Relaxed structures from a DFT study of one H2 molecule in hydrogenated amorphous silicon carbonitride (SiCN:H) with 21% H (modelled as Si46N32C26H28)

They can include metastable forms, forms that only their symmetry keeps from distorting, and reference structures, such as a clean host or a free molecule. Many lattices were held, and may come from another functional. Learned potentials proposed many of the starting structures, and made any amorphous part.

A cell of the film with one added H2 (26 C, 30 H, 32 N and 46 Si atoms), relaxed in r2SCAN+rVV10:
134
Lattice="11.2786 -0.0256 -0.1867 -0.0251 11.1966 0.0234 -0.1869 0.023 10.8884" pbc="T T T"
N 6.58 1.046 0.195
Si 1.899 2.65 0.219
H 0.15 6.097 0.166
Si 4.712 0.858 0.314
Si 3.643 5.733 0.265
Si 7.065 5.442 0.476
H 2.408 7.997 0.523
C 0.846 1.12 0.618
Si 0.452 4.703 0.572
C 3.448 7.677 0.701
H 1.534 0.303 0.909
Si 9.095 2.973 0.909
H 10.792 8.45 0.947
N 7.669 3.907 0.999
H 5.181 4.144 1.047
C 2.3 4.421 1.012
H 10.497 7.764 0.982
Si 6.957 8.327 1.027
N 7.679 9.935 1.002
C 5.255 5.251 1.115
N 10.442 4.021 1.386
N 7.792 6.827 1.405
H 10.527 10.382 1.384
Si 10.731 0.638 1.605
H 4.541 0.964 1.77
H 7.127 3.63 1.815
Si 7.507 0.215 1.855
C 8.959 1.386 1.948
N 5.766 8.515 2.247
H 2.569 1.284 2.358
Si 4.06 8.215 2.405
Si 2.636 3.928 2.782
Si 10.501 4.507 3.045
Si 5.189 5.474 2.987
C 2.725 2.074 3.083
Si 8.132 6.411 3.091
H 9.45 8.992 3.279
N 9.868 6.098 3.376
N 3.385 9.576 3.38
C -0.042 1.044 3.499
N 6.948 5.128 3.472
N 4.172 6.884 3.467
H 3.656 1.882 3.611
Si 9.571 1.786 3.698
C 1.002 4.167 3.738
N 4.08 4.347 3.682
C 6.738 10.8 3.664
Si 6.56 8.854 3.763
N 9.328 3.505 3.885
Si 1.176 2.274 4.059
C 10.043 9.001 4.206
Si 4.749 10.428 4.294
H 7.077 2.735 4.466
C 7.619 7.521 4.472
Si 10.758 10.741 4.516
Si 7.778 4.021 4.582
Si 10.598 7.206 4.554
Si 2.539 9.622 5.018
H 5.516 2.946 5.116
Si 4.312 7.413 5.113
C 5.385 8.914 5.119
C 9.405 0.71 5.204
N 0.906 6.848 5.163
Si 1.189 5.145 5.28
Si 7.69 0.029 5.353
H 5.905 1.217 5.355
H 10.546 3.762 5.428
Si 4.201 4.636 5.41
C 3.629 11.159 5.532
Si 8.807 8.418 5.575
N 5.173 6.02 5.695
C 0.956 10.409 5.675
N 1.338 2.119 5.763
H 4.092 2.435 5.902
C 4.94 3.13 6.029
Si 6.826 6.395 5.96
Si 2.042 0.626 6.101
N 6.591 1.095 6.099
C 11.107 4.416 6.112
N 2.711 5.012 6.115
C 2.959 8.151 6.122
N 9.783 7.059 6.17
C 7.862 4.88 6.32
C 7.91 9.753 6.516
Si 6.233 9.024 6.702
Si 9.683 5.374 6.801
Si 1.431 7.436 6.795
H 3.56 8.574 6.939
Si 9.775 1.012 7.027
Si 0.707 3.027 7.08
Si 5.902 2.177 7.272
N 6.683 7.47 7.329
Si 3.987 10.998 7.331
H 8.446 1.268 7.552
Si 0.62 10.241 7.554
N 5.09 9.766 7.698
N 10.756 2.187 7.771
N 0.654 8.577 7.83
N 10.259 10.713 7.805
C 2.177 0.169 7.934
Si 2.628 4.978 7.89
N 1.389 6.155 7.968
C 4.643 1.28 8.179
C 2.146 3.258 8.19
Si 8.675 10.023 8.205
Si 7.734 4.391 8.254
H -0.16 8.205 8.321
N 9.461 4.584 8.418
N 6.989 2.796 8.485
Si 2.97 1.706 8.749
H 5.371 9.827 8.662
H 4.351 6.372 8.93
H 1.139 6.52 8.883
H 5.142 0.784 9.01
Si 7.21 7.48 8.98
N 8.713 8.442 8.965
Si 10.209 3.162 9.099
H 1.605 3.555 9.099
H 3.454 8.606 9.127
H 5.99 5.686 9.236
N 7.626 11.081 9.23
H 4.544 4.643 9.323
C 3.815 5.467 9.256
C 7.062 5.677 9.479
Si 7.538 1.591 9.69
H 9.174 8.463 9.879
N 9.04 2.389 10.161
N 0.33 3.546 10.227
C 6.129 8.413 10.179
Si 4.278 8.751 10.345
H 0.362 0.887 10.471
N 3.186 1.852 10.496
Si 6.53 10.367 10.459
N 4.696 10.451 10.663

A cell of the film with one added H2 (26 C, 30 H, 32 N and 46 Si atoms), relaxed in r2SCAN+rVV10:
134
Lattice="11.2786 -0.0256 -0.1867 -0.0251 11.1966 0.0234 -0.1869 0.023 10.8884" pbc="T T T"
N 6.565 1.035 0.198
Si 1.895 2.652 0.218
H 0.143 6.121 0.213
Si 4.692 0.828 0.298
Si 3.649 5.731 0.268
Si 7.073 5.444 0.476
H 2.414 7.997 0.516
C 0.844 1.12 0.613
Si 0.453 4.712 0.579
C 3.454 7.675 0.697
H 1.535 0.304 0.898
Si 9.1 2.972 0.909
N 7.681 3.913 0.997
C 2.302 4.423 1.013
Si 6.96 8.323 1.028
N 7.679 9.932 0.996
H 5.19 4.147 1.05
C 5.262 5.253 1.12
N 10.45 4.016 1.39
N 7.795 6.826 1.411
H 10.538 10.36 1.378
Si 10.731 0.624 1.601
H 4.471 0.841 1.746
H 7.146 3.646 1.821
Si 7.507 0.208 1.851
C 8.958 1.381 1.946
N 5.768 8.517 2.246
H 2.569 1.296 2.349
Si 4.063 8.218 2.402
H 5.992 2.177 2.68
Si 2.633 3.936 2.784
H 5.512 2.699 2.923
Si 10.507 4.51 3.045
Si 5.194 5.482 2.993
C 2.723 2.082 3.08
Si 8.136 6.406 3.095
H 9.453 8.992 3.276
N 9.873 6.099 3.381
N 3.387 9.577 3.379
C -0.043 1.041 3.494
N 6.955 5.116 3.484
N 4.176 6.89 3.468
H 3.643 1.872 3.62
Si 9.572 1.786 3.695
C 1.005 4.173 3.74
N 4.075 4.361 3.686
C 6.743 10.796 3.661
Si 6.563 8.853 3.763
N 9.339 3.507 3.886
Si 1.172 2.276 4.054
C 10.045 9.003 4.203
Si 4.751 10.428 4.29
C 7.62 7.52 4.474
Si 10.758 10.742 4.514
H 7.148 2.731 4.593
Si 7.804 4.032 4.611
Si 10.603 7.21 4.556
Si 2.54 9.626 5.015
H 5.554 2.973 5.117
Si 4.316 7.418 5.114
C 5.389 8.917 5.119
C 9.405 0.713 5.203
N 0.912 6.853 5.164
Si 1.192 5.149 5.284
Si 7.691 0.029 5.351
H 5.896 1.208 5.356
H 10.545 3.775 5.43
Si 4.203 4.643 5.415
C 3.629 11.164 5.526
Si 8.81 8.421 5.573
N 5.176 6.025 5.697
C 0.957 10.411 5.673
N 1.334 2.122 5.759
H 4.122 2.429 5.868
C 4.956 3.137 6.019
Si 6.829 6.402 5.964
Si 2.04 0.63 6.097
N 6.581 1.083 6.1
C 11.11 4.425 6.116
N 2.714 5.014 6.12
C 2.963 8.157 6.122
N 9.792 7.07 6.173
C 7.875 4.901 6.335
C 7.913 9.755 6.515
Si 6.235 9.03 6.704
Si 9.691 5.388 6.812
Si 1.436 7.441 6.797
H 3.564 8.582 6.938
Si 9.775 1.015 7.026
Si 0.704 3.031 7.078
Si 5.905 2.18 7.269
N 6.683 7.477 7.332
Si 3.987 11.006 7.325
H 8.446 1.266 7.551
Si 0.623 10.245 7.552
N 5.089 9.774 7.695
N 10.754 2.192 7.771
N 0.66 8.583 7.833
N 10.261 10.716 7.804
C 2.177 0.174 7.929
Si 2.629 4.98 7.895
N 1.395 6.161 7.972
C 4.64 1.289 8.173
C 2.141 3.261 8.189
Si 8.678 10.025 8.203
Si 7.74 4.395 8.256
H -0.158 8.211 8.318
N 9.466 4.591 8.426
N 6.993 2.797 8.482
Si 2.967 1.711 8.745
H 5.362 9.85 8.661
H 4.359 6.363 8.931
H 1.149 6.53 8.887
H 5.142 0.795 9.003
Si 7.216 7.48 8.98
N 8.72 8.444 8.963
Si 10.209 3.166 9.101
H 1.599 3.555 9.097
H 3.467 8.561 9.109
H 5.994 5.689 9.236
N 7.625 11.081 9.229
H 4.545 4.633 9.326
C 3.82 5.46 9.259
C 7.066 5.678 9.479
Si 7.534 1.591 9.692
H 9.176 8.469 9.88
N 9.04 2.388 10.161
N 0.33 3.559 10.228
C 6.137 8.404 10.18
Si 4.285 8.733 10.328
H 0.36 0.89 10.465
N 3.18 1.85 10.492
Si 6.529 10.358 10.452
N 4.693 10.436 10.618

A cell of the film with one added H2 (26 C, 30 H, 32 N and 46 Si atoms), relaxed in r2SCAN+rVV10:
134
Lattice="11.2786 -0.0256 -0.1867 -0.0251 11.1966 0.0234 -0.1869 0.023 10.8884" pbc="T T T"
N 6.597 1.044 0.18
Si 1.902 2.645 0.217
H 0.157 6.113 0.237
Si 4.729 0.872 0.319
Si 3.636 5.671 0.303
Si 7.07 5.427 0.469
H 2.41 7.958 0.52
C 0.851 1.11 0.601
Si 0.457 4.699 0.59
C 3.453 7.641 0.688
H 1.543 0.296 0.885
Si 9.106 2.959 0.906
N 7.682 3.896 0.995
C 2.295 4.394 1.043
Si 6.961 8.316 1.004
N 7.688 9.922 0.984
H 5.205 4.119 1.074
C 5.266 5.227 1.132
N 10.453 3.998 1.393
N 7.8 6.817 1.385
H 10.546 10.348 1.359
Si 10.739 0.611 1.587
Si 7.519 0.201 1.841
H 4.574 1.025 1.772
H 7.141 3.622 1.813
C 8.969 1.367 1.936
N 5.776 8.503 2.228
H 2.587 1.274 2.356
Si 4.071 8.202 2.384
Si 2.643 3.907 2.803
Si 10.514 4.492 3.048
Si 5.203 5.463 2.992
C 2.734 2.055 3.094
Si 8.149 6.402 3.073
H 9.471 8.97 3.267
N 3.403 9.582 3.339
N 9.882 6.084 3.367
C -0.036 1.023 3.48
N 6.966 5.12 3.469
N 4.18 6.875 3.451
H 3.658 1.858 3.631
C 6.749 10.793 3.645
Si 9.582 1.77 3.684
N 4.092 4.338 3.689
Si 6.574 8.847 3.742
C 1.009 4.146 3.751
N 9.342 3.488 3.884
Si 1.176 2.251 4.054
C 10.061 8.985 4.194
Si 4.762 10.424 4.271
H 7.087 2.724 4.453
Si 10.613 7.188 4.55
C 7.635 7.516 4.451
Si 10.763 10.73 4.502
Si 7.793 4.008 4.575
Si 2.532 9.634 4.958
H 5.544 2.95 5.122
Si 4.321 7.416 5.087
C 5.401 8.91 5.097
C 9.414 0.701 5.191
N 0.916 6.815 5.162
Si 7.7 0.024 5.337
H 5.907 1.207 5.346
Si 1.206 5.118 5.294
H 10.553 3.764 5.432
Si 4.218 4.632 5.415
C 3.637 11.152 5.51
Si 8.821 8.408 5.561
N 5.19 6.023 5.675
C 0.962 10.408 5.653
N 1.326 2.099 5.757
H 4.114 2.435 5.892
Si 6.85 6.388 5.93
C 4.963 3.129 6.032
C 2.945 8.174 6.043
Si 2.05 0.615 6.091
N 6.595 1.081 6.088
C 11.119 4.408 6.124
N 2.732 4.99 6.13
N 9.791 7.048 6.16
C 7.873 4.868 6.309
C 7.928 9.75 6.498
Si 6.256 9.021 6.677
Si 9.689 5.367 6.797
Si 1.463 7.423 6.773
H 3.53 8.656 6.832
Si 9.778 0.994 7.017
Si 0.697 3.002 7.075
Si 5.913 2.162 7.269
N 6.741 7.467 7.296
Si 3.999 10.984 7.312
H 8.445 1.228 7.537
Si 0.631 10.22 7.53
N 5.105 9.753 7.675
N 10.741 2.177 7.771
H 4.639 7.126 7.763
N 0.665 8.557 7.799
N 10.273 10.695 7.79
C 2.188 0.142 7.918
Si 2.658 4.924 7.913
N 1.492 6.172 7.984
H 4.039 7.404 8.092
C 4.648 1.263 8.172
C 2.13 3.212 8.176
Si 7.742 4.381 8.243
Si 8.684 10.014 8.193
H -0.141 8.179 8.297
N 9.466 4.585 8.415
N 7.007 2.782 8.474
H 5.365 9.76 8.648
Si 2.97 1.677 8.743
H 1.232 6.547 8.892
H 5.142 0.756 8.999
Si 7.217 7.472 8.964
N 8.718 8.436 8.963
Si 10.214 3.164 9.097
H 1.602 3.516 9.089
H 4.511 6.008 9.114
H 5.995 5.638 9.224
H 3.371 8.762 9.184
N 7.637 11.072 9.219
C 3.81 5.222 9.365
H 4.389 4.296 9.523
C 7.066 5.665 9.468
Si 7.553 1.582 9.682
H 9.168 8.469 9.882
N 9.051 2.384 10.157
N 0.337 3.561 10.224
C 6.117 8.411 10.153
Si 4.264 8.771 10.359
Si 6.534 10.367 10.449
H 0.368 0.883 10.452
N 3.189 1.842 10.49
N 4.709 10.455 10.706

A cell of the film with one added H2 (26 C, 30 H, 32 N and 46 Si atoms), relaxed in r2SCAN+rVV10:
134
Lattice="11.2786 -0.0256 -0.1867 -0.0251 11.1966 0.0234 -0.1869 0.023 10.8884" pbc="T T T"
N 6.578 1.072 0.178
Si 1.894 2.693 0.215
H 0.118 6.149 0.225
Si 4.714 0.894 0.312
Si 3.599 5.796 0.314
Si 7.065 5.47 0.488
H 2.386 8.068 0.545
C 0.844 1.156 0.606
Si 0.431 4.738 0.584
C 3.422 7.733 0.721
H 1.538 0.341 0.883
Si 9.082 2.991 0.909
N 7.655 3.926 1.006
H 5.157 4.198 1.044
C 2.277 4.457 1.025
Si 6.949 8.35 1.022
N 7.672 9.957 0.993
C 5.242 5.304 1.118
N 10.432 4.032 1.393
N 7.795 6.857 1.407
H 10.547 10.385 1.363
Si 10.736 0.648 1.595
H 4.551 1.007 1.768
H 7.116 3.654 1.827
Si 7.512 0.229 1.855
C 8.961 1.398 1.943
N 5.761 8.536 2.246
H 2.562 1.298 2.355
Si 4.05 8.259 2.411
Si 2.619 3.946 2.777
Si 5.182 5.514 2.986
C 2.721 2.09 3.078
Si 10.497 4.517 3.052
Si 8.138 6.432 3.087
H 9.462 9.009 3.274
N 9.871 6.111 3.376
N 3.384 9.614 3.389
C -0.04 1.054 3.492
N 6.951 5.152 3.466
N 4.149 6.918 3.459
H 3.656 1.903 3.6
Si 9.573 1.796 3.695
C 0.999 4.179 3.747
N 4.065 4.379 3.652
C 6.75 10.813 3.659
Si 6.561 8.874 3.758
N 9.322 3.514 3.888
Si 1.175 2.285 4.061
C 10.055 9.016 4.2
Si 4.752 10.45 4.303
H 7.058 2.765 4.487
Si 10.608 7.219 4.548
C 7.628 7.547 4.464
Si 10.769 10.755 4.514
Si 7.772 4.042 4.583
H 5.351 2.779 4.983
Si 2.546 9.643 5.028
Si 4.309 7.428 5.104
C 5.387 8.928 5.115
C 9.417 0.719 5.204
N 0.917 6.864 5.157
Si 7.709 0.026 5.345
H 5.935 1.206 5.327
Si 1.203 5.16 5.287
H 10.555 3.781 5.424
Si 4.206 4.63 5.374
C 3.634 11.175 5.546
N 5.192 6.024 5.628
Si 8.821 8.434 5.569
C 0.962 10.426 5.681
N 1.336 2.132 5.766
C 4.902 3.068 5.936
Si 6.841 6.422 5.927
H 3.985 2.458 5.954
Si 2.047 0.642 6.109
N 6.603 1.081 6.085
C 11.113 4.434 6.111
N 2.735 5.031 6.127
C 2.965 8.165 6.128
N 9.794 7.078 6.165
C 7.871 4.91 6.309
C 7.917 9.756 6.514
Si 6.233 9.035 6.698
Si 9.687 5.394 6.795
Si 1.428 7.458 6.79
H 3.566 8.588 6.945
Si 9.779 1.029 7.029
Si 0.706 3.045 7.081
Si 5.903 2.177 7.221
N 6.662 7.471 7.323
Si 3.991 11.016 7.344
H 8.449 1.282 7.545
H 5.368 5.135 7.506
Si 0.623 10.262 7.559
N 5.096 9.784 7.699
N 10.755 2.21 7.777
N 0.658 8.599 7.832
N 10.26 10.73 7.809
C 2.18 0.19 7.942
H 5.347 4.488 7.868
Si 2.613 5.009 7.909
N 1.363 6.172 7.953
C 4.648 1.309 8.172
C 2.146 3.281 8.192
Si 7.726 4.418 8.245
Si 8.674 10.039 8.203
H -0.157 8.226 8.32
N 6.991 2.808 8.446
N 9.454 4.613 8.41
H 5.375 9.811 8.666
Si 2.974 1.732 8.751
H 1.116 6.539 8.868
H 5.16 0.836 9.008
H 4.318 6.393 9.013
Si 7.196 7.494 8.979
N 8.7 8.457 8.962
Si 10.201 3.196 9.096
H 1.6 3.57 9.101
H 3.439 8.639 9.135
N 7.625 11.1 9.221
C 3.727 5.522 9.338
H 5.987 5.708 9.3
H 4.43 4.686 9.466
C 7.067 5.698 9.5
Si 7.533 1.615 9.669
H 9.157 8.472 9.879
N 9.026 2.423 10.153
N 0.319 3.596 10.224
C 6.114 8.436 10.176
Si 4.263 8.786 10.353
H 0.356 0.93 10.458
N 3.187 1.892 10.495
Si 6.522 10.397 10.453
N 4.687 10.483 10.666

A cell of the film with one added H2 (26 C, 30 H, 32 N and 46 Si atoms), relaxed in r2SCAN+rVV10:
134
Lattice="10.6766 -0.1583 -0.1676 -0.1569 11.6929 0.0446 -0.16 0.0459 11.3852" pbc="T T T"
H 2.202 1.45 0.239
Si 6.562 5.175 0.192
H 1.846 7.645 0.208
Si 3.731 9.562 0.193
C 6.69 11.178 0.193
H 9.58 2.638 0.295
C 3.665 11.357 0.322
H 7.444 0.369 0.449
H 9.291 3.318 0.409
H 1.208 4.722 0.43
Si 4.704 2.995 0.512
N 5.623 6.671 0.461
H 1.408 11.101 0.794
H 10.514 6.999 1.249
C 9.467 7.327 1.266
H 6.99 3.112 1.379
C 6.166 3.839 1.376
Si 9.344 9.141 1.441
N 4.888 9.086 1.544
H 9.827 0.603 1.698
N 3.873 2.128 1.767
Si 6.149 10.326 1.815
Si 3.953 0.403 2.024
H 8.931 6.679 1.957
Si 4.982 7.389 1.956
H 2.602 8.043 1.976
Si 1.025 11.168 2.2
H 2.605 6.333 2.307
H 0.472 1.849 2.388
H 5.934 4.098 2.412
C 7.745 9.527 2.388
C 0.034 0.853 2.509
C 3.133 7.266 2.537
N 0.082 9.734 2.455
H 6.259 0.86 2.621
H 3.915 2.651 2.647
H 6.921 6.064 2.696
C 5.637 0.016 2.976
H 3.825 4.822 2.995
H 8.061 10.338 3.079
N 2.516 11.501 3.136
C 6.269 6.736 3.27
Si 7.379 8.261 3.711
H 1.382 4.349 3.812
Si 10.389 8.969 3.847
N 3.906 4.843 4.009
Si 10.256 0.405 4.089
H 8.565 1.951 4.091
H 0.949 8.389 4.229
N 9.052 7.874 4.252
N 8.679 0.983 4.397
Si 2.921 7.684 4.375
H 1.415 1.986 4.667
Si 5.213 5.846 4.664
N 9.981 10.401 4.671
H 6.222 1.994 4.788
Si 2.32 4.941 4.806
Si 2.954 11.186 4.814
N 6.454 9.13 4.898
Si 5.854 0.565 4.969
C 3.276 9.391 5.09
N 0.653 1.609 5.23
N 1.792 6.59 5.196
N 4.373 7.204 5.163
H 7.523 6.55 5.598
Si 4.91 8.726 5.59
N 4.251 0.501 5.706
Si 8.768 7.282 5.864
N 1.741 11.146 6.003
Si 8.626 0.856 6.124
H 9.445 3.008 6.138
H 2.085 2.989 6.195
Si 9.973 9.859 6.345
C 2.476 3.99 6.359
C 5.546 5.237 6.415
Si 6.997 9.71 6.461
C 6.911 11.611 6.481
H 6.501 4.714 6.577
N 9.945 6.277 6.639
Si 0.859 7.084 6.583
N 0.636 8.815 6.597
Si 2.156 9.618 6.576
Si 1.036 0.705 6.663
N 8.795 2.483 6.725
C 10.053 -0.116 6.95
C 8.543 8.842 6.933
Si 4.275 3.982 7.048
H 7.688 6.011 7.303
C 5.541 8.841 7.341
Si 4.119 1.004 7.494
N 4.955 2.498 7.668
Si 5.567 6.868 7.713
Si 2.045 4.738 8.058
C 2.185 1.011 8.176
C 7.33 6.523 8.192
Si 6.95 0.327 8.296
C 1.444 6.479 8.253
C 2.778 9.537 8.323
Si 8.918 2.727 8.434
Si 10.229 5.998 8.404
N 3.637 4.571 8.478
Si 8.234 8.053 8.612
Si 4.593 9.809 8.613
Si 9.84 -0.079 8.746
N 9.121 4.454 8.767
C 5.014 11.613 8.775
N 7.361 1.969 8.873
N 10.127 1.603 9.1
Si 1.933 11.028 9.1
N 8.075 11.071 9.135
Si 2.604 7.765 9.201
Si 5.843 2.706 9.262
N 1.252 3.854 9.292
C 4.416 6.925 9.253
Si 1.141 2.14 9.402
Si 7.643 5.164 9.363
C 9.796 7.489 9.521
N 0.31 10.684 9.504
C 6.052 4.413 9.85
Si 4.379 5.156 9.821
C 7.287 8.402 10.236
N 4.693 9.335 10.299
Si 0.055 9.197 10.419
Si 5.538 7.849 10.459
Si 5.111 0.227 10.644
N 5.085 1.968 10.643
Si 7.754 10.169 10.59
C 1.907 8.528 10.912
N 1.626 2.205 11.041
Si 1.891 3.895 10.961
N 7.948 5.655 10.992
Si 8.611 7.211 10.974
N 3.561 4.341 11.179
N 9.387 9.806 11.237

A cell of the film with one added H2 (26 C, 30 H, 32 N and 46 Si atoms), relaxed in r2SCAN+rVV10:
134
Lattice="10.6766 -0.1583 -0.1676 -0.1569 11.6929 0.0446 -0.16 0.0459 11.3852" pbc="T T T"
H 2.202 1.449 0.246
Si 6.57 5.176 0.196
H 1.851 7.647 0.211
Si 3.735 9.564 0.196
C 6.692 11.178 0.197
C 3.669 11.358 0.326
H 1.207 4.718 0.434
H 7.448 0.369 0.453
Si 4.709 2.997 0.516
N 5.629 6.672 0.465
H 1.41 11.107 0.797
H 10.517 7 1.258
C 9.471 7.33 1.272
H 7.002 3.113 1.374
C 6.175 3.838 1.378
Si 9.347 9.145 1.444
N 4.892 9.087 1.547
H 9.835 0.623 1.693
N 3.878 2.13 1.771
Si 6.151 10.327 1.819
Si 3.956 0.405 2.028
H 8.931 6.684 1.962
Si 4.986 7.391 1.96
H 2.606 8.045 1.98
Si 1.027 11.175 2.203
H 2.609 6.334 2.311
H 0.486 1.856 2.397
H 5.949 4.092 2.416
C 7.748 9.529 2.392
C 0.038 0.864 2.512
C 3.137 7.268 2.539
N 0.084 9.741 2.459
H 6.261 0.862 2.625
H 3.923 2.653 2.652
H 6.924 6.067 2.7
C 5.64 0.018 2.98
H 3.83 4.823 2.998
H 8.064 10.34 3.083
N 2.518 11.504 3.14
C 6.272 6.739 3.273
Si 7.383 8.263 3.715
H 1.386 4.35 3.814
H 8.874 4.442 3.789
Si 10.393 8.973 3.851
N 3.91 4.845 4.012
Si 10.257 0.41 4.092
H 8.569 1.954 4.1
H 0.953 8.393 4.23
H 8.343 4.316 4.299
N 9.056 7.878 4.256
N 8.681 0.985 4.402
Si 2.925 7.686 4.378
H 1.418 1.99 4.671
Si 5.217 5.849 4.667
N 9.985 10.405 4.675
H 6.226 1.997 4.792
Si 2.324 4.943 4.808
Si 2.957 11.188 4.817
N 6.458 9.133 4.902
Si 5.858 0.567 4.973
C 3.281 9.393 5.093
N 0.656 1.612 5.233
N 1.794 6.592 5.198
N 4.376 7.205 5.167
H 7.524 6.558 5.605
Si 4.914 8.727 5.594
N 4.255 0.503 5.71
Si 8.773 7.285 5.868
N 1.744 11.148 6.006
Si 8.63 0.856 6.128
H 9.457 3.002 6.145
H 2.09 2.991 6.199
Si 9.977 9.862 6.349
C 7.071 -0.08 6.441
C 2.481 3.992 6.363
C 5.551 5.238 6.417
Si 7.001 9.712 6.466
H 6.506 4.715 6.581
N 9.949 6.28 6.644
Si 0.863 7.086 6.586
N 0.64 8.817 6.6
Si 2.16 9.62 6.579
Si 1.039 0.707 6.667
N 8.799 2.484 6.73
C 8.547 8.845 6.937
C 10.057 -0.113 6.955
Si 4.28 3.984 7.051
H 7.694 6.011 7.308
C 5.546 8.843 7.345
Si 4.123 1.006 7.497
N 4.959 2.5 7.671
Si 5.572 6.869 7.718
Si 2.05 4.739 8.061
C 2.188 1.013 8.179
C 7.335 6.523 8.197
Si 6.953 0.328 8.3
C 1.448 6.481 8.256
C 2.782 9.539 8.326
Si 8.922 2.727 8.439
Si 10.234 5.999 8.408
N 3.642 4.573 8.482
Si 8.239 8.054 8.616
Si 4.597 9.81 8.617
Si 9.843 -0.077 8.752
N 9.126 4.454 8.772
C 5.017 11.614 8.779
N 7.364 1.971 8.878
N 10.13 1.605 9.109
Si 1.937 11.03 9.104
N 8.078 11.072 9.139
Si 2.608 7.767 9.204
Si 5.846 2.708 9.266
N 1.258 3.855 9.295
C 4.42 6.927 9.257
Si 1.145 2.141 9.407
Si 7.649 5.164 9.368
C 9.801 7.49 9.526
N 0.314 10.686 9.508
Si 4.384 5.159 9.826
C 6.057 4.415 9.855
C 7.292 8.402 10.241
N 4.698 9.336 10.303
Si 0.059 9.199 10.423
Si 5.543 7.85 10.463
Si 5.114 0.228 10.647
N 5.089 1.969 10.646
Si 7.758 10.169 10.594
C 1.911 8.53 10.915
N 1.636 2.205 11.043
Si 1.897 3.896 10.964
N 7.957 5.652 10.998
Si 8.616 7.21 10.979
N 3.565 4.345 11.184
N 9.391 9.808 11.241

A cell of the film with one added H2 (26 C, 30 H, 32 N and 46 Si atoms), relaxed in r2SCAN+rVV10:
134
Lattice="10.6766 -0.1583 -0.1676 -0.1569 11.6929 0.0446 -0.16 0.0459 11.3852" pbc="T T T"
H 2.21 1.446 0.222
Si 6.58 5.171 0.17
H 1.86 7.642 0.185
Si 3.745 9.559 0.171
C 6.702 11.174 0.171
C 3.679 11.353 0.301
H 7.458 0.364 0.427
H 1.216 4.715 0.407
N 5.639 6.667 0.439
Si 4.718 2.992 0.49
H 1.42 11.106 0.772
H 10.528 6.997 1.232
C 9.481 7.327 1.246
H 7.01 3.103 1.341
C 6.186 3.831 1.351
Si 9.357 9.141 1.418
N 4.902 9.082 1.522
H 9.846 0.622 1.669
N 3.887 2.126 1.746
Si 6.161 10.323 1.793
H 8.944 6.681 1.938
Si 4.997 7.385 1.934
Si 3.966 0.401 2.003
H 2.616 8.038 1.953
Si 1.036 11.173 2.178
H 2.62 6.328 2.285
H 0.496 1.855 2.374
H 5.964 4.082 2.391
C 7.758 9.525 2.366
N 0.093 9.739 2.434
C 0.048 0.862 2.488
C 3.148 7.262 2.513
H 6.272 0.857 2.6
H 3.932 2.649 2.627
H 6.936 6.063 2.675
C 5.65 0.013 2.955
H 3.843 4.818 2.972
H 8.074 10.336 3.057
N 2.527 11.5 3.115
C 6.283 6.734 3.248
H 8.861 4.337 3.26
Si 7.393 8.259 3.689
H 1.402 4.343 3.786
Si 10.403 8.97 3.825
H 9.019 4.494 3.974
N 3.923 4.84 3.987
Si 10.267 0.407 4.067
H 8.579 1.953 4.079
N 9.066 7.875 4.231
H 0.963 8.391 4.204
N 8.691 0.983 4.378
Si 2.935 7.681 4.351
H 1.426 1.988 4.648
Si 5.228 5.844 4.642
N 9.995 10.402 4.65
H 6.236 1.992 4.767
Si 2.336 4.937 4.781
Si 2.967 11.183 4.792
Si 5.867 0.562 4.948
N 6.468 9.127 4.877
N 4.386 7.2 5.14
C 3.29 9.388 5.067
N 0.666 1.608 5.21
N 1.804 6.586 5.171
H 7.539 6.547 5.576
Si 4.923 8.722 5.568
N 4.264 0.498 5.685
Si 8.783 7.281 5.842
N 1.754 11.144 5.981
Si 8.639 0.851 6.104
H 9.472 2.993 6.121
H 2.102 2.986 6.173
C 2.492 3.987 6.337
Si 9.987 9.857 6.323
C 5.561 5.234 6.393
Si 7.01 9.707 6.44
C 6.924 11.608 6.46
Si 1.049 0.703 6.642
H 6.516 4.711 6.554
N 9.959 6.273 6.616
Si 0.873 7.08 6.559
N 0.649 8.812 6.574
Si 2.17 9.615 6.553
N 8.81 2.479 6.705
C 10.067 -0.118 6.93
C 8.557 8.84 6.912
Si 4.29 3.98 7.026
H 7.704 6.007 7.282
C 5.555 8.838 7.319
Si 4.132 1.001 7.472
N 4.969 2.495 7.645
Si 5.582 6.864 7.692
Si 2.06 4.734 8.035
C 2.198 1.008 8.154
C 1.458 6.476 8.229
C 7.345 6.518 8.171
Si 6.963 0.323 8.275
C 2.791 9.534 8.3
Si 8.932 2.722 8.414
Si 10.244 5.994 8.382
N 3.652 4.568 8.457
Si 8.248 8.049 8.591
Si 4.606 9.805 8.591
Si 9.853 -0.082 8.726
N 9.137 4.449 8.746
C 5.027 11.609 8.753
N 7.374 1.966 8.853
N 10.14 1.6 9.084
Si 1.947 11.025 9.078
N 8.088 11.067 9.114
Si 5.856 2.703 9.24
C 4.43 6.922 9.232
Si 2.618 7.762 9.179
N 1.267 3.85 9.269
Si 7.659 5.159 9.343
Si 1.155 2.136 9.382
C 9.811 7.485 9.5
N 0.324 10.681 9.483
C 6.067 4.41 9.829
Si 4.394 5.154 9.8
C 7.302 8.397 10.215
N 4.708 9.332 10.278
Si 5.553 7.845 10.437
Si 0.069 9.194 10.397
Si 5.123 0.223 10.621
N 5.097 1.965 10.62
Si 7.767 10.165 10.568
Si 1.906 3.892 10.938
C 1.921 8.525 10.89
N 1.645 2.202 11.018
N 7.968 5.647 10.973
Si 8.627 7.205 10.954
N 3.575 4.34 11.159
N 9.4 9.804 11.215
